Relaxed structures from a DFT study of O on C's site next to O on C's site in C (Fd-3m)

They can include metastable forms and reference structures, such as a clean host or a free molecule. Learned potentials proposed many of the starting structures, and made any amorphous part.

A periodic cell (C254O2, charge +1, net moment 1 μB), relaxed in DD-r2SCAN (17.3% exact exchange):
256
Lattice="-7.0913 7.0913 7.0913 7.0913 -7.0913 7.0913 7.0913 7.0913 -7.0913" pbc="T T T"
C 6.201 6.218 -6.192
C 7.071 5.308 -5.3
C 6.201 7.966 -4.445
C 7.817 6.052 -4.279
C 5.303 5.314 -3.54
C 8.848 5.301 -3.528
C 7.071 7.074 -3.535
C 9.746 2.659 -2.659
C 4.424 4.43 -2.656
C 2.657 6.207 -2.658
C 4.428 7.977 -2.659
C 2.658 9.759 -2.651
C 7.976 4.41 -2.636
C 6.176 6.204 -2.638
C 3.541 1.778 -1.768
C 5.315 3.545 -1.771
C 8.86 3.535 -1.762
C 3.541 5.319 -1.77
C 7.084 5.315 -1.765
C 1.773 7.095 -1.77
C 5.304 7.09 -1.762
C 3.545 8.868 -1.771
C 1.773 10.651 -1.759
C 2.648 0.876 -0.874
C 4.432 2.658 -0.884
C 7.977 2.654 -0.88
C 11.511 2.665 -0.892
C 2.655 4.434 -0.887
C 6.201 4.43 -0.881
C 9.746 4.432 -0.885
C 0.887 6.208 -0.884
C 4.423 6.205 -0.879
C 7.975 6.203 -0.886
C 2.658 7.981 -0.884
C 6.203 7.975 -0.888
C 0.888 9.759 -0.879
C 1.765 1.821 -0.048
C 5.332 1.776 -0.002
C 8.862 1.771 0.003
C 12.385 1.78 -0.007
C 3.541 3.541 -0.004
C 7.093 3.546 0.003
C 10.629 3.55 0
C 1.771 5.321 0.001
C 5.313 5.317 0.002
C 0.002 7.094 0.003
C 3.541 7.092 0.004
C 7.089 7.09 -0.001
C 1.773 8.869 0.003
C 0.002 10.647 0.008
O 0.68 1.058 0.715
C 2.774 -0.884 0.904
C 4.462 0.892 0.881
C 7.98 0.886 0.888
C 11.51 0.889 0.884
C 2.648 2.647 0.897
C 6.212 2.663 0.888
C 9.746 2.662 0.888
C 0.882 4.436 0.884
C 4.429 4.429 0.89
C 7.977 4.435 0.888
C 2.656 6.206 0.889
C 6.202 6.204 0.887
C 0.886 7.98 0.889
C 4.431 7.978 0.887
C -0.889 9.753 0.89
C 2.659 9.754 0.889
C 0.887 11.538 0.905
O 2.133 -0.012 1.785
C 5.338 -0.001 1.775
C 8.864 0 1.773
C 12.396 0.002 1.771
C -0.068 1.821 1.76
C 3.586 1.782 1.773
C 7.097 1.776 1.776
C 10.629 1.776 1.774
C 1.77 3.543 1.767
C 8.863 3.55 1.776
C 5.328 3.551 1.774
C -0.003 5.32 1.772
C 3.543 5.317 1.773
C 7.092 5.321 1.774
C -1.775 7.093 1.774
C 1.771 7.092 1.773
C 5.316 7.091 1.772
C -0.002 8.866 1.775
C 3.545 8.865 1.773
C 1.773 10.641 1.778
C 0.894 2.636 2.631
C 2.659 -2.657 2.661
C 4.464 -0.895 2.669
C 7.981 -0.885 2.659
C 11.514 -0.888 2.661
C 2.774 0.869 2.658
C 6.216 0.889 2.662
C 9.747 0.889 2.662
C 4.451 2.67 2.659
C 7.98 2.665 2.664
C 11.515 2.664 2.66
C -0.89 4.432 2.656
C 2.659 4.428 2.658
C 6.209 4.437 2.661
C -2.661 6.206 2.66
C 0.885 6.204 2.658
C 4.43 6.204 2.659
C -0.889 7.977 2.66
C 2.656 7.978 2.657
C 6.203 7.978 2.657
C 0.883 9.751 2.662
C -0.915 11.503 2.661
C 3.544 -3.544 3.546
C 8.864 -1.77 3.543
C 7.098 0.002 3.549
C 10.632 0.002 3.547
C 1.779 1.728 3.508
C -1.776 1.776 3.541
C 5.331 1.776 3.55
C -3.549 3.55 3.55
C -0.004 3.534 3.536
C 3.549 3.542 3.541
C -1.773 5.319 3.546
C 1.771 5.314 3.541
C 5.318 5.318 3.546
C -3.548 7.092 3.548
C 0 7.09 3.544
C 3.539 7.091 3.54
C 7.089 7.092 3.545
C -1.778 8.862 3.548
C 1.771 8.864 3.545
C 5.314 8.865 3.541
C 5.334 -1.777 3.551
C 3.591 -0.007 3.568
C 8.864 1.779 3.551
C 7.094 3.553 3.552
C -0.007 10.629 3.55
C 9.746 -4.431 4.43
C 4.432 -2.658 4.431
C 7.977 -2.653 4.426
C 2.659 -0.887 4.431
C 6.213 -0.885 4.436
C 0.887 0.868 4.419
C 4.454 0.885 4.446
C 7.98 0.891 4.436
C 2.664 2.641 4.414
C -0.886 2.654 4.427
C 6.211 2.664 4.437
C -2.659 4.433 4.434
C 0.889 4.422 4.422
C 4.432 4.431 4.432
C 7.98 4.443 4.443
C -4.432 6.207 4.437
C -0.882 6.204 4.428
C 2.657 6.202 4.428
C 6.201 6.209 4.432
C -2.662 7.975 4.435
C 0.886 7.977 4.43
C 4.42 7.979 4.423
C -0.891 9.746 4.435
C 5.314 -3.543 5.316
C 8.862 -3.532 5.305
C 3.544 -1.773 5.318
C 7.093 -1.768 5.319
C 1.773 -0.005 5.315
C 5.33 0.001 5.327
C 0.002 1.766 5.309
C 3.55 1.767 5.316
C 7.095 1.778 5.324
C -1.772 3.544 5.317
C 1.773 3.532 5.305
C 5.32 3.548 5.32
C -3.542 5.324 5.323
C 0.002 5.312 5.312
C 3.542 5.315 5.315
C 7.088 5.329 5.331
C -5.322 7.098 5.321
C -1.764 7.091 5.314
C 1.771 7.089 5.315
C 5.297 7.092 5.302
C 0.001 8.862 5.319
C 3.538 8.865 5.314
C 7.968 -4.406 6.179
C 6.199 -2.651 6.201
C 4.432 -0.884 6.205
C 2.659 0.885 6.202
C 6.21 0.889 6.211
C -2.659 2.66 6.205
C 0.888 2.652 6.197
C 4.433 2.66 6.204
C -0.881 4.428 6.201
C 2.658 4.425 6.197
C 6.205 4.438 6.211
C -4.427 4.451 6.223
C -6.198 6.234 6.229
C -2.64 6.206 6.195
C 0.889 6.201 6.2
C 4.424 6.205 6.201
C -0.879 7.977 6.202
C 2.655 7.977 6.203
C 6.166 7.986 6.175
C 7.024 7.104 7.044
C 7.082 -3.531 7.087
C 1.771 -1.771 7.092
C 5.314 -1.768 7.091
C 3.545 0.001 7.091
C -1.772 1.772 7.091
C 1.773 1.77 7.087
C 5.319 1.774 7.092
C -3.541 3.549 7.097
C 0.004 3.541 7.087
C 3.545 3.545 7.088
C -1.76 5.315 7.089
C 1.772 5.313 7.086
C 5.315 5.323 7.089
C -5.313 5.357 7.137
C -3.506 7.092 7.083
C 0.006 7.089 7.089
C 3.538 7.091 7.089
C 6.166 -4.402 7.97
C 4.42 -2.649 7.977
C 2.656 -0.884 7.978
C 6.203 -0.884 7.978
C 0.886 0.885 7.976
C 4.431 0.887 7.978
C -0.881 2.654 7.976
C 2.658 2.657 7.975
C -2.637 4.419 7.98
C 0.889 4.428 7.974
C 4.428 4.432 7.979
C -0.875 6.203 7.976
C 2.656 6.203 7.975
C 5.297 -3.528 8.864
C 3.539 -1.767 8.865
C 1.771 0.001 8.864
C 0.002 1.77 8.862
C 3.541 1.769 8.864
C -1.761 3.538 8.863
C 1.773 3.544 8.862
C 5.304 3.535 8.866
C -3.501 5.297 8.872
C 0.006 5.316 8.862
C 3.541 5.318 8.863
C -2.66 2.659 9.749
C 0.887 2.658 9.748
C -0.878 4.429 9.75
C 2.657 4.431 9.75
C 2.657 -2.655 9.754
C 0.885 -0.884 9.752
C 2.656 0.885 9.75
C 4.423 2.653 9.751
C 1.771 -1.768 10.642
C 1.771 1.773 10.635
C 0.002 3.546 10.633
C 3.541 3.543 10.637
C 0.882 0.89 11.52
C -0.892 2.664 11.516
C -0.01 1.778 12.396

A periodic cell (C254O2), relaxed in DD-r2SCAN (17.3% exact exchange):
256
Lattice="-7.0913 7.0913 7.0913 7.0913 -7.0913 7.0913 7.0913 7.0913 -7.0913" pbc="T T T"
C 7.055 5.307 -5.303
C 6.149 7.968 -4.412
C 7.806 6.064 -4.291
C 5.298 5.313 -3.54
C 8.842 5.309 -3.536
C 7.055 7.077 -3.534
C 5.29 8.861 -3.533
C 9.745 2.66 -2.661
C 4.424 4.43 -2.656
C 7.976 4.415 -2.641
C 6.172 6.204 -2.637
C 4.413 7.979 -2.647
C 2.654 9.762 -2.647
C 5.324 3.548 -1.775
C 8.86 3.538 -1.765
C 3.542 5.322 -1.77
C 7.085 5.317 -1.766
C 1.77 7.093 -1.767
C 5.299 7.091 -1.759
C 3.536 8.869 -1.764
C 1.77 10.656 -1.754
C 2.693 0.901 -0.897
C 0.906 2.669 -0.895
C 4.45 2.665 -0.892
C 7.978 2.656 -0.883
C 11.505 2.664 -0.891
C 2.663 4.438 -0.887
C 6.207 4.435 -0.883
C 9.745 4.434 -0.887
C 0.886 6.204 -0.882
C 4.424 6.208 -0.877
C 7.975 6.205 -0.887
C 2.654 7.981 -0.879
C 6.201 7.976 -0.888
C 0.886 9.761 -0.876
C 1.942 1.914 -0.14
C 14.06 0.011 0.017
C 5.342 1.779 -0.006
C 8.86 1.772 0.001
C 12.373 1.78 -0.007
C -0.001 3.538 0.004
C 7.096 3.549 0.002
C 3.576 3.568 0
C 10.626 3.551 -0.001
C 1.773 5.317 0.001
C 5.324 5.327 0.004
C 0.001 7.091 0.004
C 3.54 7.093 0.006
C 1.771 8.869 0.006
C -0.001 10.649 0.009
C 2.78 -0.87 0.898
O 0.503 0.893 0.881
C 4.472 0.896 0.877
C 7.98 0.886 0.887
C 11.497 0.886 0.887
C 2.693 2.671 0.872
C 6.218 2.666 0.887
C 9.742 2.663 0.889
C 0.885 4.424 0.883
C 4.449 4.445 0.887
C 7.978 4.438 0.889
C 2.657 6.204 0.889
C 6.208 6.211 0.888
C 0.886 7.979 0.888
C 4.43 7.979 0.889
C -0.89 9.752 0.889
C 2.658 9.757 0.89
C 0.883 11.542 0.907
O 2.154 -0.006 1.78
C 5.343 0.001 1.773
C 8.86 0 1.773
C 12.368 -0.009 1.783
C -0.123 1.756 1.762
C 3.599 1.792 1.764
C 7.098 1.778 1.777
C 10.621 1.776 1.776
C 1.774 3.526 1.754
C 5.336 3.557 1.775
C 8.861 3.552 1.778
C -0.001 5.312 1.77
C 3.547 5.317 1.772
C 7.094 5.325 1.777
C 1.771 7.09 1.772
C 5.318 7.093 1.775
C 0 8.865 1.771
C 3.544 8.867 1.774
C 1.772 10.645 1.777
C 2.78 0.875 2.643
C 0.882 2.608 2.61
C 2.658 -2.651 2.656
C 4.466 -0.893 2.667
C 7.979 -0.885 2.659
C 11.498 -0.893 2.666
C 6.218 0.889 2.663
C 9.741 0.89 2.665
C 4.458 2.672 2.657
C 7.979 2.668 2.667
C 11.505 2.663 2.665
C -0.892 4.425 2.653
C 2.657 4.42 2.652
C 6.212 4.441 2.664
C 0.886 6.2 2.655
C 4.43 6.205 2.66
C -0.883 7.976 2.654
C 2.656 7.978 2.656
C 0.884 9.752 2.659
C -0.919 11.501 2.661
C 3.543 -3.542 3.545
C 7.094 -3.548 3.547
C 8.861 -1.77 3.543
C 1.775 1.723 3.495
C 5.334 1.778 3.55
C -0.004 3.52 3.524
C 3.55 3.54 3.537
C -1.773 5.316 3.544
C 1.771 5.308 3.536
C 5.319 5.32 3.549
C -3.545 7.093 3.548
C 0.003 7.088 3.539
C 3.538 7.09 3.54
C -1.767 8.861 3.538
C 1.771 8.865 3.542
C 5.316 8.864 3.547
C -0.007 10.63 3.547
C 5.334 -1.777 3.551
C 3.593 -0.002 3.563
C 7.097 0.002 3.55
C 10.622 0.001 3.553
C 8.86 1.78 3.555
C 7.095 3.557 3.557
C 10.628 3.552 3.552
C 6.205 -4.433 4.437
C 4.433 -2.659 4.432
C 7.98 -2.652 4.425
C 2.658 -0.883 4.425
C 6.214 -0.888 4.438
C 9.743 -0.884 4.436
C 0.883 0.867 4.413
C 4.456 0.885 4.444
C 7.978 0.891 4.439
C 2.661 2.637 4.407
C -0.893 2.65 4.427
C 6.211 2.665 4.438
C -2.661 4.434 4.435
C 0.886 4.413 4.415
C 4.43 4.43 4.431
C -4.434 6.213 4.444
C -0.879 6.2 4.424
C 2.654 6.199 4.425
C 6.2 6.212 4.439
C -2.643 7.978 4.419
C 0.887 7.976 4.427
C 4.418 7.978 4.425
C -0.885 9.747 4.43
C 7.978 4.45 4.451
C 7.091 -5.322 5.327
C 5.315 -3.546 5.32
C 8.864 -3.528 5.302
C 3.543 -1.772 5.315
C 7.094 -1.774 5.321
C 1.772 -0.003 5.311
C 5.33 0 5.327
C -0.001 1.765 5.307
C 3.549 1.766 5.312
C 7.094 1.779 5.326
C -1.773 3.544 5.317
C 1.77 3.528 5.3
C 5.318 3.548 5.321
C -3.541 5.327 5.325
C 0.003 5.307 5.307
C 3.537 5.312 5.313
C 7.087 5.34 5.345
C -5.318 7.111 5.338
C -1.756 7.09 5.307
C 1.77 7.087 5.312
C 5.293 7.093 5.308
C -3.515 8.865 5.297
C 0.005 8.862 5.315
C 3.535 8.865 5.313
C 6.205 -2.663 6.206
C 4.433 -0.887 6.204
C 2.658 0.883 6.199
C 6.21 0.887 6.211
C 0.886 2.65 6.195
C -2.662 2.662 6.207
C 4.429 2.657 6.203
C -0.88 4.426 6.199
C 2.654 4.42 6.194
C 6.198 4.438 6.214
C -4.43 4.458 6.227
C -2.633 6.208 6.193
C 0.888 6.197 6.197
C 4.414 6.2 6.202
C -0.873 7.977 6.199
C 2.651 7.976 6.201
C 6.155 7.98 6.189
C -6.209 6.254 6.256
C 1.771 -1.769 7.091
C 5.316 -1.774 7.092
C 0 0.002 7.091
C 3.544 -0.001 7.089
C -1.773 1.773 7.092
C 1.771 1.768 7.086
C 5.318 1.773 7.091
C 0.003 3.539 7.086
C 3.536 3.537 7.087
C -3.543 3.552 7.099
C -1.757 5.315 7.087
C 1.769 5.31 7.084
C 5.29 5.306 7.095
C -5.317 5.369 7.141
C -3.492 7.101 7.072
C 0.007 7.088 7.087
C 3.53 7.088 7.089
C 6.155 -4.415 7.976
C 4.418 -2.652 7.978
C 2.656 -0.883 7.978
C 6.204 -0.889 7.977
C 0.886 0.885 7.977
C 4.43 0.885 7.977
C -0.882 2.653 7.977
C 2.654 2.652 7.974
C -2.636 4.421 7.98
C 0.887 4.425 7.974
C 4.413 4.421 7.977
C -0.873 6.202 7.975
C 2.65 6.2 7.975
C 6.149 6.185 7.987
C 5.293 -3.534 8.863
C 3.538 -1.767 8.866
C 1.771 0.001 8.866
C 5.318 -0.002 8.863
C 0.001 1.77 8.864
C 3.54 1.767 8.863
C -1.761 3.538 8.864
C 1.77 3.54 8.862
C 5.299 3.532 8.865
C -3.498 5.302 8.867
C 0.006 5.314 8.863
C 3.53 5.312 8.864
C 4.424 2.651 9.747
C 2.652 4.429 9.749
C 2.654 -2.652 9.757
C 0.886 -0.881 9.756
C 4.43 -0.887 9.751
C -0.888 0.887 9.753
C 2.657 0.884 9.752
C -2.659 2.66 9.751
C 0.886 2.656 9.751
C -0.878 4.427 9.752
C 1.771 -1.763 10.648
C -0.001 0.003 10.643
C 1.773 1.772 10.639
C 3.542 3.543 10.634
C 0.885 0.89 11.532
C 2.663 2.66 11.517

A periodic cell (C254O2, charge +2), relaxed in r2SCAN:
256
Lattice="-7.1195 7.1195 7.1195 7.1195 -7.1195 7.1195 7.1195 7.1195 -7.1195" pbc="T T T"
C 6.239 6.253 -6.224
C 7.142 5.35 -5.343
C 4.45 6.231 -4.451
C 6.233 4.454 -4.443
C 8.019 6.164 -4.384
C 3.561 3.562 -3.562
C 7.12 3.556 -3.555
C 5.342 5.342 -3.561
C 3.561 7.122 -3.562
C 8.91 5.306 -3.525
C 6.226 2.667 -2.667
C 8.009 4.431 -2.65
C 4.449 4.45 -2.669
C 2.67 6.232 -2.671
C 6.233 6.224 -2.673
C 4.453 8.008 -2.675
C 2.67 9.792 -2.667
C 3.553 1.786 -1.776
C 7.117 1.778 -1.777
C 8.898 3.55 -1.769
C 5.338 3.56 -1.779
C 3.561 5.342 -1.782
C 7.12 5.335 -1.775
C 1.781 7.122 -1.78
C 5.344 7.121 -1.784
C 3.562 8.901 -1.781
C 1.777 10.684 -1.773
C 2.645 0.886 -0.879
C 6.226 0.888 -0.887
C 4.445 2.668 -0.887
C 8.006 2.664 -0.884
C 11.558 2.675 -0.894
C 6.226 4.447 -0.887
C 9.786 4.447 -0.884
C 2.666 4.454 -0.894
C 0.89 6.233 -0.89
C 4.451 6.229 -0.892
C 8.008 6.227 -0.885
C 2.671 8.009 -0.891
C 0.891 9.791 -0.887
C 1.768 1.845 -0.065
C 3.548 0.005 0.024
C 7.119 -0.002 0.001
C 5.337 1.778 0.002
C 8.896 1.778 0.003
C 12.438 1.788 -0.008
C 3.553 3.556 -0.005
C 7.117 3.558 0.003
C 10.672 3.562 0.003
C 1.779 5.344 -0.002
C 5.336 5.337 -0.001
C 8.897 5.339 0.004
C 0.001 7.122 0.003
C 3.561 7.12 -0.002
C 7.118 7.118 0.001
C 1.781 8.899 0.001
C 0.001 10.681 0.002
O 0.719 1.059 0.721
C 9.788 -0.89 0.889
C 4.451 0.884 0.896
C 8.008 0.889 0.892
C 11.56 0.894 0.886
C 2.645 2.659 0.895
C 6.226 2.667 0.893
C 9.784 2.671 0.892
C 4.443 4.445 0.892
C 8.006 4.449 0.893
C 0.884 4.458 0.886
C -0.892 6.233 0.892
C 2.669 6.23 0.889
C 6.226 6.227 0.891
C 0.89 8.01 0.892
C 4.45 8.007 0.888
C -0.889 9.791 0.893
C 2.671 9.785 0.89
C 0.895 11.566 0.896
C 10.68 -1.777 1.778
C 5.346 -0.004 1.785
C 8.898 0.001 1.78
C 12.455 0.006 1.775
C -0.067 1.845 1.77
C 3.548 1.756 1.776
C 7.119 1.78 1.782
C 10.674 1.782 1.781
C 1.773 3.563 1.775
C 5.334 3.554 1.779
C 8.896 3.561 1.783
C -0.004 5.344 1.781
C 3.556 5.338 1.778
C 7.116 5.338 1.78
C -1.782 7.122 1.783
C 1.778 7.12 1.78
C 5.337 7.117 1.778
C -0.001 8.899 1.782
C 3.559 8.896 1.779
C -1.775 10.684 1.779
C 1.783 10.671 1.785
O 1.948 -0.169 1.95
C -0.881 0.886 2.647
C 0.893 2.659 2.647
C 9.79 -2.667 2.668
C 4.468 -0.898 2.679
C 8.011 -0.887 2.668
C 2.734 0.88 2.736
C 6.233 0.89 2.673
C 9.788 0.892 2.671
C 4.445 2.665 2.676
C 8.008 2.672 2.673
C 2.667 4.448 2.669
C 6.225 4.448 2.672
C -0.895 4.454 2.668
C -2.673 6.232 2.672
C 0.887 6.23 2.671
C 4.446 6.228 2.668
C 8.006 6.23 2.67
C -0.893 8.009 2.673
C 2.666 8.007 2.668
C 6.227 8.008 2.667
C -2.669 9.792 2.672
C 0.888 9.785 2.673
C 4.451 9.784 2.668
C 2.677 11.549 2.679
C 0.022 0.005 3.55
C 1.774 1.756 3.55
C 5.349 -1.785 3.566
C 8.9 -1.774 3.555
C 3.592 -0.012 3.594
C 7.122 0.001 3.561
C -1.777 1.786 3.555
C 5.343 1.778 3.565
C 8.898 1.783 3.562
C -3.563 3.562 3.563
C -0.007 3.556 3.555
C 3.557 3.557 3.559
C 7.117 3.562 3.563
C -1.784 5.342 3.563
C 1.776 5.338 3.558
C 5.336 5.337 3.558
C -3.563 7.122 3.562
C -0.004 7.12 3.562
C 3.553 7.118 3.555
C 7.116 7.119 3.556
C -1.783 8.901 3.563
C 1.777 8.896 3.561
C 5.336 8.897 3.555
C 3.564 10.669 3.566
C 9.786 -4.445 4.446
C 8.008 -2.66 4.44
C -0.889 2.668 4.447
C 2.674 2.665 4.447
C 0.89 4.445 4.444
C 2.666 6.228 4.448
C 6.224 6.232 4.446
C 4.438 8.01 4.44
C 4.451 -2.672 4.452
C 2.677 -0.898 4.47
C 6.234 -0.888 4.453
C 0.895 0.884 4.453
C 4.468 0.89 4.469
C 8.01 0.892 4.451
C 6.231 2.672 4.453
C 4.448 4.449 4.45
C -2.671 4.45 4.451
C 8.009 4.456 4.455
C -4.453 6.231 4.452
C -0.894 6.229 4.453
C -2.677 8.008 4.455
C 0.886 8.007 4.451
C 2.667 9.784 4.453
C 5.336 -3.557 5.338
C 8.898 -3.541 5.321
C 7.12 -1.774 5.338
C 1.783 -0.004 5.348
C 0.001 1.778 5.339
C 3.563 1.778 5.345
C 7.121 1.782 5.342
C -1.781 3.56 5.339
C 1.777 3.554 5.335
C 5.339 3.561 5.341
C -3.563 5.342 5.343
C -0.002 5.337 5.338
C 3.556 5.337 5.338
C 7.113 5.345 5.344
C -1.786 7.121 5.346
C 1.776 7.117 5.339
C 5.319 7.12 5.321
C 3.553 8.897 5.338
C 3.564 -1.785 5.35
C 5.348 0 5.35
C 7.996 -4.416 6.196
C 6.223 -2.66 6.225
C 4.451 -0.888 6.236
C -0.889 0.888 6.228
C 2.671 0.89 6.235
C 6.234 0.892 6.236
C -2.668 2.667 6.228
C 0.891 2.667 6.228
C 4.451 2.672 6.233
C -0.889 4.447 6.228
C 2.67 4.448 6.227
C -4.445 4.454 6.235
C 6.23 4.453 6.232
C -2.675 6.224 6.235
C 0.889 6.227 6.228
C 4.444 6.232 6.226
C -6.226 6.253 6.241
C 2.665 8.008 6.229
C 6.194 8.022 6.196
C 7.11 -3.54 7.112
C 5.336 -1.774 7.122
C 3.559 0.001 7.124
C -1.779 1.778 7.118
C 1.781 1.78 7.121
C 5.341 1.782 7.122
C -3.557 3.556 7.122
C 0.001 3.558 7.118
C 3.562 3.562 7.119
C -1.777 5.335 7.122
C 1.779 5.338 7.117
C 5.342 5.345 7.114
C -5.345 5.35 7.144
C 3.554 7.119 7.118
C 7.053 7.13 7.055
C 6.194 -4.416 7.998
C 4.438 -2.66 8.01
C 2.666 -0.887 8.012
C 0.89 0.889 8.01
C 4.45 0.892 8.012
C -0.886 2.664 8.008
C 2.671 2.672 8.01
C -2.652 4.431 8.01
C 0.891 4.449 8.008
C 4.453 4.456 8.011
C -4.385 6.164 8.021
C -0.887 6.227 8.01
C 5.319 -3.541 8.9
C 3.553 -1.774 8.902
C 1.778 0.001 8.9
C 0.001 1.778 8.898
C 3.561 1.783 8.9
C -1.771 3.55 8.9
C 1.781 3.561 8.898
C -3.527 5.306 8.912
C 0.002 5.339 8.899
C 4.444 -4.445 9.788
C 2.666 -2.667 9.792
C 2.669 0.892 9.79
C 0.89 2.671 9.786
C -0.885 4.447 9.788
C 1.776 -1.777 10.682
C 1.779 1.782 10.676
C 0.001 3.562 10.674
C 0.884 0.894 11.562
C -0.896 2.675 11.56
C -0.01 1.788 12.44
C 1.773 0.006 12.457
